Relaxed structures: MgRe on amorphous Al2O3

The learned potential PET-MAD made the oxide and the electrode by melting and quenching. DFT then relaxed the atoms toward forces of 0.1 eV/Å.

A periodic stack of oxide and electrode (Al58Mg32O87Re32), relaxed in r2SCAN:
209
Lattice="10.5 0 0 0 10.5 0 0 0 28.0948" pbc="T T T"
O 9.029 2.543 0.322
Al 1.804 3.116 0.34
O 1.055 6.795 0.313
O 6.669 6.817 0.464
O 3.47 2.413 0.567
Al 8.511 10.223 0.594
Al 4.928 1.34 0.692
O 9.278 5.91 0.654
O 9.1 8.462 0.66
O 0.471 4.061 1.105
Al 5.351 5.867 1.183
O 1.112 1.429 1.277
O 3.715 6.414 1.509
Al 7.694 7.797 1.486
O 2.805 9.274 1.475
O 7.044 9.391 1.63
Al 0.225 5.705 1.732
O 8.67 0.67 2.128
Al 9.235 2.364 2.079
O 5.82 1.282 2.239
O 7.923 3.455 2.662
O 5.997 5.197 2.651
Al 7.017 0.049 2.948
O 1.343 6.373 2.948
Al 1.099 1.152 2.99
Al 3.042 6.609 3.117
O 7.639 7.096 3.111
Al 2.442 9.525 3.079
Al 7.879 5.208 3.234
Al 6.509 2.551 3.28
O 9.65 5.487 3.34
O 0.671 9.937 3.436
O 10.485 2.429 3.459
O 2.757 0.727 3.61
O 3.066 8.164 3.999
O 3.555 5.301 4.16
O 7.307 1.304 4.283
O 5.301 3.249 4.31
Al 5.365 5.05 4.343
O 6.222 9.422 4.257
Al 0.352 6.213 4.432
Al 6.809 7.754 4.518
O 7.272 4.91 4.892
Al 0.281 3.119 5.129
O 5.503 6.706 5.111
Al 0.282 9.506 5.128
O 1.019 4.806 5.348
O 0.635 7.748 5.296
Al 2.71 0.923 5.409
O 1.629 2.202 5.642
Al 2.802 4.981 5.788
Al 2.621 8.249 5.773
Al 5.487 10.096 5.803
O 9.381 10.32 5.825
O 4.434 1.06 5.875
Al 8.006 1.398 5.918
O 9.185 2.887 5.886
O 1.901 9.887 5.876
Al 5.103 2.734 6.005
O 7.82 7.833 5.955
Al 7.903 4.083 6.319
O 4.37 8.829 6.36
O 4.081 4.041 6.5
O 3.056 6.648 6.478
O 6.781 2.715 6.588
O 6.979 0.011 6.68
Al 4.787 7.126 6.709
Al 8.298 9.341 6.835
O 8.295 5.278 7.549
Al 7.679 6.926 7.549
O 5.957 6.94 7.979
O 8.459 8.359 8.275
Mg 9.085 4.706 9.354
Mg 4.735 3.17 9.844
Mg 8.997 9.274 9.929
Mg 1.407 3.215 10.008
Mg 5.654 7.317 9.982
Mg 1.471 0.048 10.216
Mg 9.131 1.772 10.285
Mg 0.786 6.896 10.254
Mg 4.609 10.308 10.465
Mg 3.297 5.498 11.009
Mg 6.557 1.547 11.708
Re 3.217 1.875 11.715
Mg 8.575 6.972 11.788
Re 9.97 4.094 11.896
Mg 3.29 8.235 12.11
Mg 7.206 4.441 12.197
Re 0.351 8.977 12.292
Re 6.324 9.081 12.339
Re 0.515 1.695 12.363
Re 8.653 10.245 12.407
Re 4.606 3.574 12.74
Re 5.549 6.649 12.65
Re 1.121 6.524 12.948
Re 1.834 3.849 12.994
Re 2.223 0.036 13.155
Re 4.744 0.331 13.364
Re 8.73 2.259 13.435
Re 3.397 5.876 13.772
Re 9.706 5.276 13.983
Re 9.486 8.115 14.213
Re 6.2 2.451 14.383
Re 7.44 6.722 14.407
Re 10.346 0.24 14.632
Mg 7.312 10.075 14.659
Re 5.533 4.96 14.842
Mg 4.861 8.295 14.838
Re 0.354 2.69 15.003
Mg 1.768 8.323 14.975
Re 3.295 3.111 15.09
Re 7.885 4.293 15.343
Re 2.709 0.514 15.584
Mg 1.416 5.314 15.601
Re 5.226 0.694 16.088
Mg 8.182 1.644 16.397
Re 9.228 9.32 16.483
Mg 9.371 6.582 16.689
Re 6.66 7.211 16.802
Re 0.657 1.171 16.943
Re 5.234 3.133 16.866
Mg 3.994 5.852 16.869
Re 2.231 3.329 17.247
Mg 9.89 3.857 17.308
Re 6.92 9.637 17.344
Re 6.85 4.875 17.635
Mg 4.3 8.834 17.677
Mg 1.153 9.028 17.83
Mg 3.24 1.057 18.287
Mg 1.497 5.647 18.687
Mg 9.165 0.333 18.809
Mg 6.136 1.315 18.935
Mg 4.155 3.899 19.218
Mg 8.105 7.838 19.271
Mg 0.695 2.619 19.619
Mg 8.184 3.432 19.578
Al 6.429 5.586 20.144
O 1.862 6.478 20.448
O 4.734 5.131 20.69
O 6.202 1.853 20.933
O 6.761 7.204 20.927
O 9.454 7.546 20.918
Al 3.38 6.082 21.308
O 7.539 4.348 21.355
Al 0.517 6.971 21.531
Al 9.48 4.105 21.909
O 7.378 9.438 21.877
Al 6.567 0.469 22.023
O 4.05 7.525 22.129
Al 8.172 7.85 22.118
Al 5.662 8.303 22.084
Al 6.438 3.185 22.174
O 0.057 5.448 22.445
O 5.089 10.025 22.525
O 2.739 5.472 22.841
O 1.242 7.886 22.879
O 7.125 1.75 23.206
O 4.426 2.116 23.376
O 6.565 7.416 23.413
O 9.284 3.481 23.509
O 6 4.153 23.646
Al 2.863 7.2 23.614
Al 1.267 5.089 23.728
O 9.007 7.709 23.678
Al 4.285 0.311 23.86
Al 5.934 5.863 24.152
Al 8.405 2.303 24.338
O 1.546 3.451 24.398
O 2.642 0.83 24.473
Al 3.068 2.581 24.462
Al 0.103 7.705 24.472
Al 5.675 2.491 24.75
O 4.344 6.458 24.693
O 3.355 8.836 24.674
O 1.409 6.486 24.846
O 0.416 9.437 25.002
Al 7.77 7.871 25.073
O 5.43 0.647 25.175
O 9.753 1.492 25.178
Al 2.057 9.908 25.276
O 7.963 9.7 25.361
O 7.039 6.184 25.529
O 7.244 2.579 25.623
Al 0.327 2.905 25.624
O 4.218 3.142 25.697
Al 4.45 7.826 25.742
Al 9.541 10.307 25.76
O 9.47 7.523 26.095
O 6.002 8.486 26.066
O 10.167 4.28 26.355
Al 6.35 10.205 26.38
O 1.29 2.179 26.94
O 2.164 10.079 27.032
Al 6.791 5.663 27.157
O 3.53 7.686 27.246
Al 7.447 2.484 27.426
Al 4.274 3.594 27.43
O 7.409 0.589 27.541
O 7.7 4.298 27.544
O 9.949 10.448 27.491
O 2.69 4.56 27.701
O 5.145 5.154 27.664
Al 9.961 7.277 27.743
Al 0.992 0.661 27.81
O 4.849 10.341 27.825
O 5.749 2.591 27.888
Al 9.444 4.253 27.913
Al 2.697 6.293 28.04
Al 3.443 9.32 28.016

A periodic stack of oxide and electrode (Al58Mg32O87Re32), relaxed in r2SCAN:
209
Lattice="10.5 0 0 0 10.5 0 0 0 27.5905" pbc="T T T"
O 2.411 1.642 0.204
O 7.203 2.442 0.213
O 6.87 7.491 0.547
Al 8.338 1.155 0.695
O 2.216 9.653 0.709
Al 2.178 7.856 0.768
O 4.135 7.904 1.02
Al 0.319 9.848 0.953
O 0.324 3.088 1.13
O 5.17 3.547 1.085
Al 6.989 4.1 1.134
Al 1.442 4.568 1.228
Al 2.479 0.677 1.647
O 2.224 6.282 1.586
O 0.471 8.16 1.657
O 10.393 5.258 2.009
O 8.776 0.483 2.203
O 6.637 5.484 2.32
Al 7.201 7.133 2.301
O 0.896 0.424 2.357
Al 9.743 3.651 2.401
Al 4.175 3.193 2.517
O 7.996 3.529 2.467
O 2.674 4.104 2.534
Al 10.457 6.862 2.714
Al 4.436 8.076 2.75
O 3.734 1.407 2.784
O 6.151 8.328 3.136
Al 2.629 5.747 3.214
O 8.748 7.205 3.179
Al 10.011 0.813 3.392
O 4.08 6.607 3.729
O 10.046 2.577 3.775
O 3.659 9.298 3.792
O 5.151 3.719 3.924
Al 7 4.396 3.885
O 1.191 6.418 4.011
Al 4.127 0.498 4.283
O 5.903 0.318 4.728
O 8.992 4.98 4.676
Al 6.377 9.098 4.755
O 9.912 10.361 4.799
O 6.73 5.985 4.896
Al 8.445 6.696 4.97
O 7.439 2.979 5.073
O 2.539 3.227 5.116
Al 9.193 3.311 5.159
Al 5.076 6.423 5.257
Al 4.169 3.635 5.478
O 7.819 8.489 5.463
Al 3.357 8.876 5.645
Al 1.002 6.579 5.777
O 9.947 7.4 5.796
O 5.094 8.197 5.778
O 3.332 0.149 5.862
Al 6.544 1.674 5.854
Al 9.452 9.151 5.891
O 4.251 5.237 6.195
O 4.911 2.24 6.305
O 2.357 7.616 6.25
O 10.188 2.652 6.452
Al 1.411 3.343 6.455
O 1.306 5.127 6.723
O 7.605 1.104 7.103
Al 3.682 1.237 7.378
Al 9.35 1.299 7.516
O 9.796 9.877 7.48
O 2.366 2.454 7.655
Mg 2.962 5.935 7.678
Mg 5.794 8.249 7.987
Mg 0.818 10.286 8.864
Mg 8.903 8.734 9.004
Mg 6.794 0.561 9.141
Mg 7.776 6.093 9.437
Mg 2.231 2.706 9.613
Mg 3.796 10.092 9.842
Mg 0.165 5.388 9.965
Mg 4.901 6.096 9.953
Mg 9.585 1.964 10.176
Re 6.607 8.598 10.479
Mg 5.323 2.816 10.728
Mg 1.566 7.904 10.874
Re 1.149 0.47 11.481
Re 2.67 5.226 11.458
Re 9.196 7.389 11.614
Re 9.395 9.888 11.55
Mg 8.147 3.951 11.843
Re 0.879 3.474 11.917
Re 4.609 7.867 12.023
Re 7.439 0.975 12.119
Re 6.901 6.407 12.103
Re 5.079 0.172 12.184
Re 2.997 2.062 12.228
Re 4.795 5.016 12.652
Re 0.462 5.95 12.771
Re 2.82 9.562 12.778
Re 7.106 8.866 12.919
Re 9.836 1.941 13.031
Re 5.428 2.775 13.471
Re 2.754 6.893 13.518
Re 0.433 8.574 13.558
Re 1.081 0.53 14.188
Re 8.678 7.22 14.157
Re 8.956 10.152 14.23
Re 9.693 4.312 14.292
Re 7.115 4.684 14.367
Re 5.8 6.803 14.394
Re 4.705 9.002 14.404
Re 6.26 0.418 14.529
Re 3.71 1.091 14.495
Re 7.84 2.337 14.508
Mg 1.868 3.396 14.472
Mg 4.134 4.896 15.462
Mg 0.758 6.391 15.521
Mg 2.343 8.955 15.646
Re 10.051 1.808 15.779
Re 7.051 8.85 15.805
Mg 5.594 2.534 16.341
Re 7.954 0.618 16.645
Mg 9.931 9.045 16.614
Mg 7.5 6.29 16.692
Mg 2.181 1.349 16.856
Mg 4.696 7.43 16.933
Mg 4.788 10.338 17.045
Mg 8.27 3.566 17.09
Mg 0.667 3.986 17.133
Mg 9.962 1.073 18.54
Mg 9.957 6.477 18.509
Mg 1.953 8.875 18.591
Mg 7.289 9.012 18.642
Mg 5.431 4.752 18.701
Mg 6.937 1.718 19.067
Al 3.397 0.527 20.076
O 7.152 0.015 20.282
O 4.936 1.711 20.346
O 8.086 8.167 20.336
O 2.035 9.852 20.315
O 9.903 0.672 20.673
O 5.004 4.391 20.672
O 10.386 3.503 20.793
O 2.524 1.997 20.898
Al 8.973 2.501 20.877
Al 8.65 9.777 21.021
Al 4.015 3.014 21.241
Al 5.866 0.563 21.324
O 4.532 9.905 21.268
Al 0.746 10.171 21.399
Al 7.525 7.065 21.52
Al 1.362 3.201 21.562
O 5.667 7.13 21.569
O 10.168 8.855 21.809
O 2.637 4.387 21.868
O 7.431 5.281 21.923
Al 5.635 5.383 21.922
Al 4.679 8.462 22.221
O 8.57 2.62 22.733
O 8.291 10.131 22.746
O 6.28 1.358 22.793
O 1.26 0.033 23.113
O 4.249 2.902 23.085
Al 8.353 4.34 23.142
O 8.086 7.493 23.127
O 0.94 2.82 23.305
O 3.284 8.44 23.346
Al 3.409 4.421 23.431
Al 9.346 8.763 23.423
Al 7.918 1.126 23.638
O 4.939 5.368 23.593
O 5.676 8.869 23.662
O 9.767 4.982 23.99
Al 1.813 9.1 24.032
Al 0.62 1.316 24.162
Al 5.303 1.943 24.198
Al 7.037 8.086 24.433
O 0.344 8.207 24.382
Al 0.674 4.096 24.498
O 9.507 0.827 24.702
O 7.439 4.436 24.689
O 2.263 4.934 24.682
Al 4.267 9.375 24.709
O 4.198 0.675 24.752
O 6.78 1.153 25.116
O 8.39 8.977 25.103
Al 5.785 5.094 25.22
O 2.635 9.55 25.545
O 1.572 1.611 25.585
O 5.196 3.373 25.633
O 6.667 6.78 25.597
Al 8.919 4.668 25.761
O 10.293 3.536 25.974
Al 0.198 7.646 26.071
O 5.333 8.996 26.175
Al 9.158 10.271 26.159
Al 3.032 0.753 26.266
Al 2.724 5.582 26.33
O 9.441 6.419 26.279
Al 6.18 0.078 26.41
O 4.462 6.04 26.397
O 1.778 7.09 26.704
Al 7.842 6.662 26.949
O 10.269 9.094 26.954
Al 0.803 2.39 27.129
O 4.83 0.963 27.173
Al 5.489 2.585 27.216
O 2.054 4.282 27.226
Al 5.222 7.521 27.213
O 7.727 4.928 27.284
O 7.692 10.357 27.251
O 9.986 0.977 27.435

A periodic stack of oxide and electrode (Al58Mg32O87Re32), relaxed in r2SCAN:
209
Lattice="10.5 0 0 0 10.5 0 0 0 27.9416" pbc="T T T"
O 8.828 8.136 0.085
O 1.163 0.405 0.302
O 6.607 10.294 0.319
O 8.819 1.635 0.511
O 6.217 7.167 0.453
Al 6.993 5.623 0.683
Al 7.149 8.619 0.708
Al 9.927 6.915 0.817
Al 10.354 1.158 1.188
Al 2.673 1.081 1.305
Al 3.975 5.751 1.302
O 5.519 4.735 1.389
Al 2.483 8.432 1.518
O 8.48 6.109 1.701
O 0.968 7.392 1.747
Al 7.646 0.638 1.753
O 3.68 2.424 1.996
O 6.609 1.951 2.284
Al 5.34 3.098 2.286
O 2.711 4.895 2.291
O 3.726 7.33 2.299
O 7.448 9.306 2.338
O 2.82 10.024 2.3
O 1.172 1.761 2.38
O 9.437 0.488 2.572
Al 1.542 6.077 2.926
O 0.024 5.201 3.127
Al 2.922 3.298 3.383
Al 8.825 5.726 3.362
Al 0.164 0.986 3.709
O 4.66 3.819 3.851
Al 7.427 8.708 3.98
Al 2.834 10.386 4.048
O 8.625 7.287 4.218
Al 4.081 7.476 4.175
O 8.494 4.237 4.311
O 3.328 1.516 4.441
O 2.134 6.926 4.367
O 6.005 7.708 4.363
Al 10.442 4.105 4.588
O 1.133 10.286 4.632
O 1.806 3.937 4.675
O 10.305 2.291 4.771
O 3.732 9.123 4.87
O 7.732 10.015 5.068
Al 4.765 4.615 5.426
O 6.195 2.02 5.519
Al 7.401 3.443 5.515
O 4.421 6.31 5.502
O 10.291 5.59 5.684
Al 4.449 1.825 5.781
O 6.413 4.844 5.949
Al 1.323 6.596 5.939
Al 9.201 7.014 5.881
Al 6.118 6.924 6.054
Al 7.381 0.754 6.21
O 0.149 7.984 6.21
Al 0.828 9.605 6.306
O 3.846 3.413 6.394
Al 10.116 1.97 6.524
O 8.388 2.292 6.483
Al 2.13 3.958 6.489
Al 3.967 9.323 6.673
O 4.323 0.531 6.944
O 7.779 6.926 6.883
O 10.315 0.319 7.045
O 2.175 5.595 7.037
O 0.661 3.215 7.098
O 5.435 8.364 7.053
O 2.282 9.15 7.228
O 7.413 0.037 7.826
Al 6.43 9.111 8.447
Mg 8.235 6.03 8.787
Mg 9.389 0.151 8.933
Mg 4.026 1.066 8.91
Mg 0.277 3.709 9.018
Mg 1.644 9.205 9.25
Mg 3.332 4.081 9.524
Mg 6.869 1.159 9.689
Mg 6.403 3.885 10.373
Re 1.808 1.721 10.498
Mg 3.694 7.323 10.631
Mg 1.123 5.993 10.739
Re 5.54 9.435 10.767
Re 9.406 2.474 10.981
Mg 9.264 7.913 11.044
Mg 6.452 6.659 11.053
Re 3.23 10.179 11.17
Re 9.022 4.922 11.334
Re 0.219 10.486 11.489
Re 3.837 2.485 11.704
Re 8.206 10.473 11.707
Re 4.21 4.904 12.006
Re 1.548 8.436 12.181
Re 5.488 0.804 12.549
Re 7.496 2.389 12.558
Mg 1.206 3.612 12.581
Re 6.734 8.705 12.965
Re 6.434 4.521 13.121
Re 4.01 8.768 13.09
Re 0.153 6.399 13.216
Re 2.711 6.266 13.387
Re 7.964 6.574 13.418
Re 9.806 1.413 13.504
Mg 2.274 0.675 13.712
Mg 9.706 8.996 13.667
Mg 9.178 4.155 14.044
Re 7.638 0.339 14.384
Mg 3.6 3.369 14.444
Mg 5.218 6.688 14.355
Re 5.133 10.259 14.854
Re 6.354 2.627 15.028
Re 1.325 5.04 15.246
Mg 1.957 8.471 15.222
Re 0.587 2.513 15.391
Re 7.458 8.463 15.381
Re 9.529 6.744 15.528
Mg 7.083 5.341 16.028
Re 8.634 2.463 16.089
Mg 9.795 10.067 16.234
Re 3.528 5.54 16.294
Re 1.852 0.75 16.555
Re 4.198 1.199 16.685
Re 9.752 4.604 16.841
Mg 4.938 8.112 16.814
Re 4.996 3.588 16.929
Mg 6.904 0.24 17.117
Mg 2.244 3.359 17.492
Mg 1.278 6.66 17.514
Mg 8.344 7.728 17.907
Mg 10.27 1.715 18.272
Mg 7.444 3.863 18.55
Mg 2.776 9.838 18.66
Mg 4.08 5.523 18.975
Mg 5.191 1.751 19.228
Mg 10.026 5.211 19.442
O 9.399 0.912 19.873
Al 8.756 9.699 20.019
O 6.73 2.582 20.523
O 2.538 9.098 20.637
Al 8.218 1.672 20.916
O 4.662 0.683 20.951
O 3.446 6.07 20.964
O 10.199 9.062 21.016
O 7.473 0.004 21.17
O 5.313 8.241 21.281
O 1.571 1.356 21.383
O 10.027 5.803 21.375
Al 3.528 7.824 21.379
Al 1.178 9.981 21.39
O 3.928 3.31 21.514
Al 8.493 4.707 21.622
Al 3.357 1.572 21.715
Al 5.773 3.452 21.726
O 6.564 5.087 21.717
Al 5.833 9.997 21.651
O 9.267 2.89 21.82
Al 6.504 6.961 21.844
Al 9.782 7.541 21.849
O 8.069 7.615 21.76
Al 3.059 4.779 22.142
Al 0.511 2.624 22.243
O 1.349 4.273 22.495
O 3.228 7.702 23.141
O 1.218 9.762 23.125
O 5.773 2.656 23.342
O 0.361 7.226 23.314
O 3.349 1.102 23.417
O 8.722 5.171 23.393
Al 0.074 5.443 23.362
O 5.695 10.125 23.41
O 6.183 7.013 23.602
O 4.031 5.075 23.684
O 0.66 2.04 23.888
Al 4.446 6.799 24.114
Al 1.698 8.229 24.132
Al 1.838 0.533 24.228
Al 4.966 1.169 24.228
Al 7.471 5.971 24.459
Al 5.166 3.878 24.552
Al 5.949 9.197 24.981
O 0.395 4.845 25.074
O 6.341 4.908 25.196
O 2.384 9.537 25.235
O 4.276 2.604 25.348
Al 0.611 2.934 25.469
O 2.21 6.88 25.464
O 4.737 7.871 25.531
O 7.524 8.927 25.554
O 5.275 0.181 25.716
O 8.687 6.512 25.665
O 1.652 1.305 25.913
O 0.021 9.027 26.123
Al 8.96 8.27 26.203
O 9.527 3.166 26.27
Al 9.418 5.03 26.416
Al 3.051 2.272 26.525
Al 1.687 5.486 26.518
O 1.987 3.695 26.579
Al 3.36 7.633 26.619
Al 1.426 9.9 26.731
O 6.504 2.31 27.067
Al 5.591 0.884 27.295
Al 8.101 2.814 27.329
O 0.149 5.833 27.506
O 8.023 4.606 27.593
O 3.228 6.109 27.641
O 2.612 8.778 27.738
O 3.785 1.214 27.753

A periodic stack of oxide and electrode (Al58Mg32O87Re32), relaxed in r2SCAN:
209
Lattice="10.5 0 0 0 10.5 0 0 0 27.2559" pbc="T T T"
O 7.679 3.201 0.142
O 8.661 5.833 0.228
O 7.975 0.551 0.325
O 4.963 3.447 0.443
Al 4.707 5.321 0.714
O 5.563 6.886 0.688
Al 7.394 7.081 0.732
O 3.33 8.809 0.775
O 2.919 5.38 1.009
Al 5.192 8.64 1.19
O 4.046 0.982 1.275
Al 1.773 7.824 1.328
Al 6.439 3.281 1.412
O 0.391 6.509 1.429
Al 2.44 10.449 1.398
Al 0.281 2.32 1.466
O 7.042 8.69 1.529
O 1.114 3.72 1.944
Al 8.139 0.883 2.014
O 1.598 1.328 2.13
O 1.175 9.341 2.105
O 6.062 4.824 2.16
O 6.554 1.735 2.35
O 9.348 2.127 2.497
Al 1.824 5.276 2.492
O 7.997 6.653 2.525
O 8.936 10.001 2.652
Al 5.003 0.911 2.819
O 2.444 7.032 2.849
O 5.024 9.637 2.759
Al 9.804 6.422 2.934
Al 8.069 8.494 3.033
Al 2.253 2.627 3.227
O 2.993 4.246 3.465
Al 0.031 9.572 3.594
Al 6.396 5.86 3.663
O 9.711 7.975 3.712
O 3.835 1.8 3.796
O 0.427 5.391 3.823
O 5.156 7.16 3.766
Al 9.716 2.107 4.266
Al 3.439 7.241 4.272
Al 5.466 9.056 4.411
O 0.988 2.356 4.503
O 7.192 8.612 4.602
O 9.747 0.422 4.77
O 5.554 4.668 4.837
O 5.736 0.421 4.911
O 8.148 2.684 4.971
Al 3.814 4.492 5.016
O 7.652 5.901 5.021
O 1.187 9.131 4.955
O 3.857 8.743 5.191
O 2.808 5.948 5.377
Al 1.032 5.353 5.511
Al 4.357 1.766 5.577
Al 7.11 4.157 5.736
Al 7.052 1.394 5.767
O 3.233 3.171 6.004
Al 7.879 7.586 6.005
Al 2.548 9.611 6.025
O 2.981 0.782 6.235
Al 1.617 2.216 6.241
O 5.88 2.586 6.247
Al 0.428 8.143 6.33
O 0.108 6.481 6.387
Al 9.584 0.137 6.52
O 0.686 3.867 6.485
O 9.337 8.85 6.521
O 7.996 0.696 7.052
O 0.446 1.105 7.192
O 8.153 4.378 7.177
O 1.758 8.738 7.339
Al 9.843 3.992 7.65
Mg 5.964 8.099 8.541
Mg 7.791 5.81 8.569
Mg 7.546 0.602 9.069
Mg 1.936 8.501 9.253
Mg 0.557 0.857 9.464
Mg 4.441 0.451 9.65
Mg 5.94 3.759 9.778
Mg 9.143 3.095 10.034
Mg 0.33 6.064 10.076
Mg 8.628 8.374 10.269
Mg 3.345 5.401 10.555
Re 4.199 8.143 10.727
Re 6.057 6.315 10.863
Re 6.217 9.479 11.214
Mg 2.847 2.615 11.287
Re 8.425 5.74 11.372
Re 6.329 1.661 11.464
Re 2.684 9.979 11.51
Re 0.258 9.503 11.675
Re 8.886 0.816 11.781
Re 7.857 3.461 12.311
Re 2.178 7.186 12.341
Re 5.128 3.889 12.412
Mg 0.198 4.164 12.368
Re 10.001 7.284 12.612
Re 4.415 1.002 12.859
Re 7.327 8.011 12.851
Re 4.563 6.538 12.95
Mg 1.157 1.245 13.261
Re 4.414 9.023 13.302
Re 2.634 4.838 13.55
Re 6.937 0.114 13.593
Re 6.913 5.639 13.581
Re 9.229 9.582 13.919
Re 8.949 1.781 14.114
Mg 1.582 9.116 14.134
Re 6.478 2.76 14.424
Re 0.583 6.007 14.522
Re 3.536 2.669 14.556
Re 8.916 4.501 14.56
Re 4.918 4.873 15.064
Re 8.905 7.165 15.14
Mg 0.697 3.267 15.188
Mg 6.031 7.759 15.339
Mg 3.1 7.092 15.395
Mg 4.872 0.265 15.58
Re 10.483 0.55 15.904
Re 2.289 1.367 16.278
Re 7.164 5.044 16.256
Mg 7.85 10.1 16.404
Re 0.04 8.661 16.46
Re 2.508 9.497 16.631
Mg 2.617 4.422 16.743
Mg 8.444 2.575 16.776
Mg 5.297 2.889 17.048
Mg 10.13 5.585 17.227
Mg 4.98 6.044 17.694
Mg 7.9 7.312 17.764
Mg 5.233 8.995 18.135
Mg 0.485 1.863 18.402
Mg 3.563 0.788 18.629
Al 7.829 4.633 18.71
Mg 2.083 7.884 18.715
Mg 9.445 9.528 19.036
O 9.153 5.934 19.088
Mg 6.795 1.04 19.184
O 10.352 0.511 20.162
O 2.638 0.939 20.404
O 7.158 4.42 20.358
Al 9.798 6.653 20.555
O 1.66 8.534 20.625
O 9.103 8.303 20.755
Al 1.364 10.267 20.801
O 7.631 1.873 20.871
Al 9.378 1.759 21.104
O 10.406 3.137 21.064
O 0.937 6.091 21.187
O 4.772 3.009 21.259
Al 3.303 2.078 21.524
Al 6.521 3.096 21.597
Al 7.19 5.695 21.563
O 6.453 7.321 21.593
Al 0.883 4.348 21.799
O 8.92 5.898 21.945
O 2.508 3.629 21.952
Al 2.106 7.363 21.979
Al 7.831 8.461 22.03
O 3.641 6.155 22.224
Al 4.166 4.431 22.3
O 3.634 8.592 22.396
O 6.075 4.756 22.535
Al 4.941 7.394 22.582
O 7.054 9.872 22.604
O 1.459 10.485 22.6
O 9.302 1.113 22.829
O 3.799 1.149 23.025
Al 3.113 10.03 23.216
O 6.457 2.12 23.294
Al 7.609 0.761 23.425
O 0.314 4.838 23.421
Al 9.888 6.478 23.498
O 0.963 7.611 23.559
O 8.447 7.719 23.556
Al 0.288 0.779 23.669
Al 4.868 2.107 24.114
O 4.379 3.834 24.052
O 5.619 6.986 24.178
O 0.865 2.248 24.536
Al 0.123 3.871 24.846
Al 5.191 5.313 24.816
Al 7.492 7.021 24.904
O 2.986 9.326 24.86
Al 1.256 8.662 25.081
O 0.464 10.291 25.104
O 7.79 0.583 25.219
O 9.31 6.114 25.187
O 9.017 3.324 25.356
O 6.821 5.344 25.511
O 4.524 1.262 25.665
Al 1.222 1.4 26.096
O 4.038 5.341 26.146
O 0.829 4.883 26.203
Al 8.17 4.583 26.297
O 7.63 8.09 26.331
Al 3.84 10 26.288
Al 8.545 1.843 26.428
Al 7.216 9.835 26.528
O 0.983 7.747 26.591
O 2.443 2.83 26.654
Al 2.497 4.609 26.719
Al 10.342 6.327 26.824
O 2.323 0.295 26.891
O 5.465 9.584 26.852
O 10.306 1.808 27.105
Al 3.97 2.106 27.157
